Relaxed crystal structures

YAlTeO6 (P-31c), relaxed in r2SCAN:
{"group": "P-31c", "cell": {"a": 5.017, "c": 9.79}, "sites": [["Y", "2b", 0, 0, 0], ["Al", "2c", "1/3", "2/3", 0.25], ["Te", "2d", "2/3", "1/3", 0.25], ["O", "12i", 0.002, 0.3666, 0.1421]]}

Y2AlTe (Cmcm), relaxed in r2SCAN:
{"group": "Cmcm", "cell": {"a": 4.421, "b": 23.444, "c": 4.216}, "sites": [["Y", "4c", 0, 0.0626, 0.25], ["Y", "4c", 0, 0.3313, 0.25], ["Al", "4c", 0, 0.4634, 0.25], ["Te", "4c", 0, 0.194, 0.25]]}

Y2AlH2 (Cmcm), relaxed in r2SCAN:
{"group": "Cmcm", "cell": {"a": 3.825, "b": 22.586, "c": 4.083}, "sites": [["Y", "4c", 0, 0.0851, 0.25], ["Y", "4c", 0, 0.316, 0.25], ["Al", "4c", 0, 0.4681, 0.25], ["H", "4c", 0, 0.8614, 0.25], ["H", "4c", 0, 0.6419, 0.25]]}

YAlTeO6 (P312), relaxed in r2SCAN:
{"group": "P312", "cell": {"a": 5.017, "c": 4.896}, "sites": [["Y", "1a", 0, 0, 0], ["Al", "1d", "1/3", "2/3", 0.5], ["Te", "1f", "2/3", "1/3", 0.5], ["O", "6l", 0.0019, 0.3665, 0.2842]]}
